Relaxed structures from a DFT study of an N vacancy near the interface of pseudomorphic Al0.25Ga0.75N on GaN(0001)

They can include metastable forms and reference structures, such as a clean host or a free molecule. Learned potentials proposed many of the starting structures, and made any amorphous part.

A periodic cell (Al40Ga280N319, charge +1), relaxed in HSE06:
639
Lattice="12.7344 11.0283 0 -12.7344 11.0283 0 0 0 25.7721" pbc="T T T"
N -0.002 1.84 0.711
N -4.779 4.595 0.711
N -1.591 4.594 0.711
N 1.588 4.594 0.711
N 4.776 4.596 0.725
N -6.368 7.353 0.667
N -3.184 7.355 0.711
N 0.002 7.351 0.668
N 3.184 7.353 0.725
N 6.365 7.352 0.677
N -11.142 10.11 0.711
N -7.962 10.11 0.711
N -4.775 10.11 0.711
N -1.594 10.108 0.711
N 1.595 10.106 0.712
N 4.772 10.109 0.71
N 7.958 10.106 0.712
N 11.138 10.108 0.711
N -9.551 12.87 0.669
N -6.369 12.872 0.713
N -3.184 12.866 0.666
N 0 12.868 0.711
N 3.182 12.867 0.666
N 6.366 12.869 0.711
N 9.549 12.865 0.667
N -4.778 15.622 0.71
N -1.59 15.622 0.711
N 1.589 15.623 0.711
N 4.776 15.623 0.711
N -3.187 18.382 0.712
N -0.002 18.381 0.667
N 3.182 18.384 0.711
Ga 4.78 6.436 1.244
Ga -3.187 3.671 1.333
Ga -0.007 3.673 1.345
Ga 3.172 3.666 1.329
Ga -4.782 6.436 1.333
Ga -1.591 6.435 1.332
Ga 1.577 6.429 1.329
Ga -9.552 9.19 1.346
Ga -6.368 9.184 1.333
Ga -3.185 9.191 1.346
Ga -0.003 9.186 1.332
Ga 3.184 9.201 1.342
Ga 6.365 9.196 1.328
Ga 9.551 9.191 1.345
Ga -11.141 11.949 1.332
Ga -7.965 11.948 1.332
Ga -4.77 11.949 1.332
Ga -1.596 11.949 1.333
Ga 11.135 11.949 1.333
Ga 1.596 11.952 1.332
Ga 4.769 11.956 1.331
Ga 7.962 11.952 1.332
Ga -6.358 14.7 1.342
Ga -3.179 14.696 1.331
Ga 0.001 14.704 1.346
Ga 3.183 14.701 1.333
Ga 6.366 14.707 1.346
Ga -4.771 17.458 1.328
Ga -1.586 17.464 1.332
Ga 1.586 17.465 1.333
Ga 4.779 17.465 1.333
Ga -0.001 20.213 1.333
N -3.185 3.672 3.291
N 0.001 3.678 3.298
N 3.19 3.695 3.289
N -4.776 6.435 3.291
N -1.583 6.434 3.291
N 1.61 6.431 3.289
N -9.552 9.193 3.299
N -6.368 9.191 3.291
N -3.184 9.192 3.299
N 0.003 9.185 3.29
N 3.196 9.173 3.297
N 6.351 9.169 3.288
N 9.545 9.187 3.298
N -1.594 11.948 3.291
N 1.597 11.941 3.29
N 4.772 11.944 3.29
N 7.955 11.94 3.29
N 11.138 11.948 3.291
N -11.139 11.956 3.291
N -7.962 11.954 3.291
N -4.778 11.956 3.291
N -6.376 14.725 3.297
N -3.188 14.704 3.29
N -0.001 14.702 3.299
N 3.182 14.701 3.291
N 6.366 14.703 3.299
N -4.802 17.459 3.288
N -1.6 17.462 3.29
N 1.586 17.463 3.291
N 4.776 17.463 3.291
N -0.002 20.218 3.291
Ga -0.004 1.837 3.929
Ga -4.776 4.596 3.929
Ga -1.596 4.594 3.929
Ga 1.585 4.592 3.935
Ga 4.773 4.583 3.94
Ga -6.368 7.353 3.932
Ga -3.184 7.352 3.928
Ga -0.003 7.356 3.935
Ga 3.171 7.358 3.94
Ga 6.371 7.355 3.939
Ga -11.144 10.111 3.928
Ga -7.959 10.109 3.929
Ga -4.778 10.111 3.928
Ga -1.593 10.11 3.929
Ga 1.586 10.109 3.931
Ga 4.775 10.117 3.934
Ga 7.96 10.108 3.931
Ga 11.142 10.11 3.929
Ga -9.55 12.864 3.935
Ga -6.371 12.863 3.931
Ga -3.183 12.866 3.933
Ga 0 12.864 3.929
Ga 3.183 12.868 3.933
Ga 6.365 12.867 3.929
Ga 9.547 12.864 3.932
Ga -4.769 15.62 3.934
Ga -1.592 15.622 3.929
Ga 1.592 15.624 3.929
Ga 4.773 15.625 3.929
Ga -3.185 18.383 3.931
Ga -0.002 18.381 3.932
Ga 3.182 18.38 3.928
N -0.002 1.838 5.884
N -4.776 4.596 5.884
N -1.593 4.595 5.884
N 1.59 4.595 5.884
N 4.774 4.607 5.875
N 3.192 7.346 5.875
N 6.355 7.346 5.875
N -6.368 7.353 5.886
N -3.183 7.352 5.884
N 0.004 7.351 5.885
N -11.145 10.112 5.884
N -7.96 10.113 5.884
N -4.777 10.112 5.884
N -1.59 10.108 5.884
N 1.594 10.105 5.883
N 4.774 10.11 5.884
N 7.953 10.105 5.883
N 11.139 10.108 5.884
N -9.551 12.871 5.885
N -6.37 12.871 5.883
N -3.184 12.867 5.886
N 0 12.864 5.884
N 3.183 12.866 5.886
N 6.365 12.865 5.884
N 9.548 12.864 5.886
N -4.776 15.623 5.884
N -1.594 15.623 5.884
N 1.591 15.624 5.884
N 4.774 15.624 5.884
N -3.19 18.379 5.882
N -0.004 18.381 5.885
N 3.182 18.381 5.884
Ga -3.187 3.676 6.523
Ga -0.006 3.674 6.525
Ga 3.175 3.675 6.526
Ga -4.777 6.434 6.522
Ga -1.595 6.432 6.523
Ga 1.586 6.428 6.527
Ga 4.773 6.433 6.54
Ga -9.552 9.191 6.522
Ga -6.369 9.191 6.523
Ga -3.185 9.191 6.522
Ga -0.002 9.191 6.525
Ga 3.184 9.197 6.526
Ga 6.363 9.196 6.525
Ga 9.55 9.19 6.524
Ga -11.146 11.947 6.523
Ga -7.96 11.946 6.525
Ga -4.776 11.947 6.523
Ga -1.591 11.946 6.523
Ga 1.591 11.948 6.524
Ga 7.956 11.948 6.523
Ga 11.14 11.946 6.523
Ga 4.774 11.952 6.525
Ga -6.362 14.703 6.526
Ga -3.18 14.702 6.525
Ga 0.001 14.704 6.523
Ga 3.182 14.707 6.523
Ga 6.366 14.706 6.523
Ga -4.772 17.456 6.525
Ga -1.592 17.46 6.523
Ga 1.591 17.462 6.522
Ga 4.774 17.462 6.522
Ga -0.002 20.219 6.523
N -3.185 3.676 8.477
N 0 3.677 8.48
N 3.184 3.679 8.475
N -4.776 6.433 8.476
N -1.592 6.433 8.476
N 1.594 6.434 8.475
N 4.774 6.433 8.481
N -9.552 9.191 8.479
N -6.369 9.191 8.476
N -3.185 9.191 8.479
N 0 9.19 8.477
N 3.183 9.187 8.477
N 6.365 9.187 8.474
N 9.548 9.19 8.479
N -11.143 11.949 8.476
N -7.96 11.949 8.477
N -4.778 11.949 8.476
N -1.593 11.947 8.477
N 1.591 11.946 8.476
N 4.774 11.945 8.477
N 7.957 11.945 8.476
N 11.141 11.947 8.477
N -6.371 14.707 8.477
N -3.186 14.706 8.477
N -0.002 14.704 8.479
N 3.182 14.704 8.477
N 6.366 14.704 8.479
N -4.78 17.462 8.474
N -1.595 17.462 8.476
N 1.59 17.462 8.476
N 4.774 17.462 8.476
N -0.002 20.219 8.476
Ga -0.002 1.836 9.117
Ga -4.776 4.596 9.116
Ga -1.595 4.596 9.117
Ga 1.591 4.596 9.119
Ga 4.773 4.594 9.123
Ga -6.369 7.352 9.113
Ga -3.185 7.351 9.116
Ga -0.002 7.353 9.115
Ga 3.181 7.352 9.123
Ga 6.367 7.353 9.121
Ga -11.145 10.11 9.116
Ga -7.959 10.109 9.116
Ga -4.778 10.11 9.116
Ga -1.593 10.11 9.117
Ga 1.588 10.11 9.118
Ga 4.775 10.111 9.118
Ga 7.957 10.11 9.117
Ga 11.143 10.11 9.117
Ga -9.552 12.866 9.115
Ga -6.369 12.864 9.118
Ga -3.185 12.866 9.115
Ga -0.001 12.865 9.117
Ga 3.182 12.867 9.115
Ga 6.366 12.866 9.117
Ga 9.549 12.866 9.114
Ga -4.775 15.624 9.118
Ga -1.593 15.624 9.117
Ga 1.592 15.624 9.116
Ga 4.773 15.625 9.116
Ga -3.184 18.38 9.117
Ga -0.001 18.381 9.113
Ga 3.182 18.379 9.116
N -0.001 1.836 11.072
N -4.774 4.597 11.072
N -1.595 4.597 11.072
N 1.593 4.597 11.072
N 4.772 4.597 11.074
N -3.184 7.35 11.071
N 3.183 7.349 11.074
N -6.368 7.353 11.066
N 0 7.352 11.066
N 6.365 7.352 11.069
N -11.147 10.111 11.072
N -7.958 10.112 11.072
N -4.779 10.111 11.072
N -1.59 10.111 11.072
N 1.589 10.11 11.072
N 4.776 10.11 11.072
N 7.954 10.11 11.071
N 11.143 10.111 11.072
N -9.552 12.868 11.066
N -6.369 12.865 11.072
N -3.185 12.867 11.067
N -0.001 12.863 11.072
N 3.182 12.866 11.067
N 6.366 12.863 11.072
N 9.549 12.866 11.066
N -4.775 15.625 11.072
N -1.596 15.625 11.072
N 1.593 15.625 11.072
N 4.772 15.625 11.072
N -3.186 18.377 11.071
N -0.002 18.381 11.066
N 3.182 18.378 11.071
Ga -3.185 3.674 11.712
Ga -0.002 3.676 11.701
Ga 3.182 3.673 11.715
Ga -4.779 6.435 11.711
Ga -1.592 6.434 11.712
Ga 1.588 6.434 11.715
Ga 4.776 6.434 11.716
Ga -9.552 9.19 11.7
Ga -6.368 9.188 11.711
Ga -3.185 9.19 11.7
Ga -0.001 9.188 11.713
Ga 3.182 9.191 11.703
Ga 6.366 9.189 11.715
Ga 9.549 9.19 11.701
Ga -11.142 11.948 11.712
Ga -7.962 11.948 11.713
Ga -4.774 11.948 11.712
Ga -1.595 11.948 11.712
Ga 1.593 11.949 11.712
Ga 4.772 11.949 11.713
Ga 7.959 11.949 11.712
Ga 11.139 11.948 11.712
Ga -6.368 14.704 11.703
Ga -3.184 14.702 11.713
Ga -0.001 14.704 11.7
Ga 3.182 14.703 11.711
Ga 6.366 14.705 11.7
Ga -4.778 17.462 11.715
Ga -1.591 17.463 11.712
Ga 1.589 17.463 11.711
Ga 4.776 17.463 11.711
Ga -0.001 20.216 11.712
N -0.001 3.677 13.648
N -9.552 9.191 13.647
N -3.185 9.191 13.648
N 3.182 9.19 13.649
N 9.549 9.19 13.648
N -6.369 14.705 13.649
N -0.002 14.704 13.648
N 6.366 14.704 13.647
N -3.185 3.641 13.671
N 3.182 3.642 13.673
N -4.807 6.451 13.671
N -1.562 6.451 13.672
N 1.561 6.451 13.673
N 4.804 6.451 13.674
N -6.368 9.156 13.671
N -0.001 9.155 13.672
N 6.366 9.155 13.673
N -11.113 11.965 13.672
N -7.99 11.966 13.672
N -4.747 11.965 13.672
N -1.623 11.965 13.672
N 1.621 11.964 13.672
N 4.744 11.964 13.672
N 7.988 11.964 13.672
N 11.111 11.965 13.672
N -3.185 14.67 13.672
N 3.182 14.669 13.671
N -4.807 17.479 13.673
N -1.563 17.479 13.672
N 1.56 17.479 13.671
N 4.804 17.479 13.671
N -0.001 20.184 13.671
Ga -0.001 1.84 14.29
Ga -4.778 4.594 14.289
Ga -1.592 4.594 14.289
Ga 1.589 4.594 14.291
Ga 4.776 4.594 14.292
Al -6.368 7.352 14.274
Ga -3.185 7.354 14.289
Al -0.002 7.352 14.276
Ga 3.182 7.354 14.292
Al 6.366 7.352 14.278
Ga -11.142 10.108 14.289
Ga -7.962 10.108 14.289
Ga -4.775 10.108 14.289
Ga -1.595 10.108 14.289
Ga 1.592 10.109 14.29
Ga 4.773 10.109 14.291
Ga 7.96 10.109 14.29
Ga 11.14 10.108 14.289
Al -9.552 12.866 14.276
Ga -6.368 12.868 14.29
Al -3.185 12.866 14.275
Ga -0.001 12.868 14.289
Al 3.182 12.867 14.275
Ga 6.366 12.869 14.289
Al 9.55 12.866 14.275
Ga -4.778 15.622 14.291
Ga -1.591 15.623 14.289
Ga 1.589 15.623 14.289
Ga 4.776 15.623 14.288
Ga -3.184 18.383 14.29
Al -0.001 18.381 14.275
Ga 3.182 18.382 14.288
N -0.001 1.873 16.246
N -4.807 4.578 16.245
N -1.562 4.578 16.246
N 1.561 4.578 16.248
N 4.805 4.578 16.248
N -6.368 7.353 16.17
N -3.184 7.388 16.246
N -0.001 7.352 16.171
N 3.183 7.387 16.248
N 6.366 7.352 16.173
N -11.114 10.092 16.246
N -7.991 10.092 16.246
N -4.746 10.092 16.246
N -1.623 10.092 16.246
N 1.621 10.091 16.247
N 4.744 10.092 16.247
N 7.988 10.091 16.247
N 11.111 10.092 16.246
N -9.552 12.867 16.171
N -6.368 12.902 16.247
N -3.185 12.867 16.171
N -0.001 12.901 16.246
N 3.183 12.866 16.17
N 6.366 12.901 16.246
N 9.55 12.866 16.17
N -4.807 15.606 16.248
N -1.563 15.606 16.246
N 1.56 15.606 16.245
N 4.805 15.606 16.245
N -3.185 18.416 16.247
N -0.001 18.381 16.17
N 3.182 18.416 16.245
Ga -3.185 3.668 16.848
Al -0.002 3.676 16.846
Ga -4.784 6.438 16.848
Ga -1.586 6.437 16.849
Al -9.552 9.19 16.845
Ga -6.368 9.182 16.848
Al -3.185 9.19 16.845
Ga -0.001 9.182 16.849
Al 3.182 9.191 16.846
Al 9.55 9.191 16.845
Ga -11.137 11.951 16.849
Ga -7.967 11.951 16.849
Ga -4.769 11.951 16.849
Ga -1.6 11.952 16.849
Ga 1.598 11.952 16.849
Ga 4.767 11.952 16.849
Ga 7.965 11.952 16.849
Ga 11.134 11.952 16.849
Al -6.368 14.704 16.846
Ga -3.184 14.696 16.849
Al -0.001 14.705 16.845
Ga 3.183 14.696 16.848
Al 6.366 14.705 16.844
Ga -1.585 17.466 16.849
Ga 1.584 17.466 16.848
Ga 4.781 17.466 16.848
Ga -0.001 20.21 16.849
Ga 3.182 3.668 16.85
Ga 1.583 6.437 16.85
Ga 4.782 6.438 16.851
Ga 6.366 9.182 16.85
Ga -4.783 17.466 16.85
N -0.001 3.677 18.739
N -9.552 9.191 18.738
N -3.185 9.191 18.738
N 3.183 9.19 18.741
N 9.55 9.19 18.739
N -6.369 14.705 18.741
N -0.001 14.705 18.738
N 6.366 14.705 18.737
N -3.185 3.639 18.807
N 3.183 3.639 18.81
N -4.809 6.452 18.806
N -1.56 6.452 18.807
N 1.558 6.452 18.81
N 4.807 6.452 18.811
N -6.368 9.153 18.807
N -0.001 9.153 18.808
N 6.366 9.153 18.809
N -11.111 11.966 18.807
N -7.993 11.966 18.808
N -4.744 11.966 18.807
N -1.625 11.966 18.807
N 1.623 11.966 18.807
N 4.742 11.966 18.808
N 7.99 11.966 18.807
N 11.109 11.966 18.807
N -3.185 14.667 18.808
N 3.182 14.667 18.806
N -4.809 17.48 18.809
N -1.56 17.481 18.807
N 1.558 17.481 18.806
N 4.807 17.481 18.806
N -0.001 20.181 18.807
Ga -0.001 1.846 19.409
Ga -4.783 4.592 19.409
Ga -1.587 4.592 19.409
Ga 1.583 4.591 19.41
Ga 4.781 4.591 19.41
Al -6.368 7.352 19.408
Ga -3.185 7.36 19.409
Al -0.002 7.353 19.409
Ga 3.182 7.361 19.41
Al 6.367 7.353 19.41
Ga -11.137 10.105 19.409
Ga -7.967 10.105 19.409
Ga -4.77 10.105 19.409
Ga -1.6 10.106 19.409
Ga 1.597 10.106 19.41
Ga 4.768 10.106 19.41
Ga 7.965 10.106 19.409
Ga 11.135 10.106 19.409
Al -9.552 12.866 19.409
Ga -6.368 12.873 19.41
Al -3.185 12.866 19.409
Ga -0.001 12.875 19.409
Al 3.182 12.867 19.408
Ga 6.366 12.875 19.409
Al 9.55 12.867 19.408
Ga -4.783 15.619 19.41
Ga -1.586 15.62 19.409
Ga 1.584 15.62 19.409
Ga 4.781 15.62 19.409
Ga -3.184 18.389 19.409
Al -0.001 18.381 19.408
Ga 3.183 18.388 19.409
N -6.368 7.353 21.299
N -0.001 7.352 21.301
N 6.366 7.352 21.304
N -9.552 12.867 21.301
N -3.184 12.866 21.3
N 3.182 12.867 21.299
N 9.55 12.867 21.299
N -0.001 18.381 21.299
N -0.001 1.876 21.369
N -4.809 4.577 21.369
N -1.561 4.577 21.369
N 1.558 4.577 21.372
N 4.807 4.577 21.375
N -3.185 7.39 21.369
N 3.183 7.39 21.375
N -11.111 10.091 21.369
N -7.992 10.091 21.369
N -4.744 10.091 21.369
N -1.625 10.091 21.369
N 1.623 10.091 21.371
N 4.742 10.091 21.372
N 7.99 10.091 21.37
N 11.109 10.091 21.369
N -6.368 12.904 21.371
N -0.001 12.904 21.369
N 6.366 12.904 21.369
N -4.809 15.605 21.372
N -1.56 15.605 21.369
N 1.558 15.605 21.369
N 4.807 15.605 21.368
N -3.185 18.418 21.37
N 3.183 18.418 21.369
Ga -3.186 3.668 21.97
Al -0.003 3.675 21.971
Ga 3.181 3.666 21.968
Ga -4.785 6.438 21.97
Ga -1.587 6.437 21.97
Ga 1.581 6.437 21.968
Ga 4.782 6.438 21.968
Al -9.552 9.19 21.971
Ga -6.368 9.181 21.97
Al -3.185 9.19 21.971
Ga -0.002 9.182 21.97
Al 3.182 9.192 21.971
Ga 6.367 9.184 21.968
Al 9.551 9.191 21.971
Ga -11.137 11.951 21.97
Ga -7.967 11.95 21.97
Ga -4.768 11.951 21.969
Ga -1.6 11.952 21.97
Ga 1.598 11.953 21.969
Ga 4.767 11.954 21.969
Ga 7.965 11.953 21.969
Ga 11.134 11.952 21.969
Al -6.367 14.703 21.971
Ga -3.183 14.695 21.969
Al 0 14.705 21.971
Ga 3.183 14.697 21.97
Al 6.366 14.706 21.971
Ga -4.781 17.465 21.968
Ga -1.584 17.466 21.969
Ga 1.584 17.466 21.97
Ga 4.782 17.466 21.97
Ga -0.001 20.21 21.97
N -3.185 3.637 23.928
N 3.183 3.637 23.933
N -0.002 3.676 23.867
N -4.811 6.454 23.929
N -1.558 6.453 23.929
N 1.557 6.453 23.933
N 4.809 6.453 23.939
N -9.552 9.191 23.866
N -6.368 9.151 23.929
N -3.185 9.191 23.866
N -0.001 9.151 23.93
N 3.183 9.19 23.87
N 6.366 9.151 23.932
N 9.55 9.19 23.867
N -11.109 11.968 23.929
N -7.994 11.968 23.93
N -4.742 11.968 23.929
N -1.627 11.967 23.929
N 1.626 11.967 23.929
N 4.74 11.968 23.929
N 7.992 11.967 23.929
N 11.107 11.967 23.929
N -6.368 14.705 23.87
N -3.184 14.665 23.929
N 0 14.704 23.866
N 3.183 14.665 23.928
N 6.366 14.705 23.866
N -4.81 17.481 23.932
N -1.558 17.481 23.929
N 1.556 17.482 23.928
N 4.809 17.482 23.928
N -0.001 20.179 23.929
Ga -0.002 1.842 24.527
Ga -4.781 4.594 24.528
Ga -1.591 4.593 24.527
Ga 1.582 4.591 24.525
Ga 4.779 4.587 24.514
Al -6.369 7.352 24.538
Ga -3.186 7.357 24.528
Al -0.004 7.353 24.537
Ga 3.178 7.36 24.514
Al 6.371 7.355 24.525
Ga -11.139 10.106 24.528
Ga -7.964 10.105 24.528
Ga -4.772 10.106 24.528
Ga -1.598 10.107 24.528
Ga 1.592 10.11 24.527
Ga 4.771 10.112 24.524
Ga 7.965 10.11 24.526
Ga 11.139 10.107 24.528
Al -9.552 12.863 24.537
Ga -6.367 12.867 24.527
Al -3.184 12.865 24.537
Ga -0.001 12.872 24.528
Al 3.182 12.869 24.537
Ga 6.366 12.874 24.527
Al 9.55 12.867 24.538
Ga -4.776 15.619 24.524
Ga -1.586 15.621 24.527
Ga 1.587 15.622 24.528
Ga 4.779 15.622 24.528
Ga -3.181 18.387 24.526
Al 0 18.381 24.538
Ga 3.183 18.385 24.529
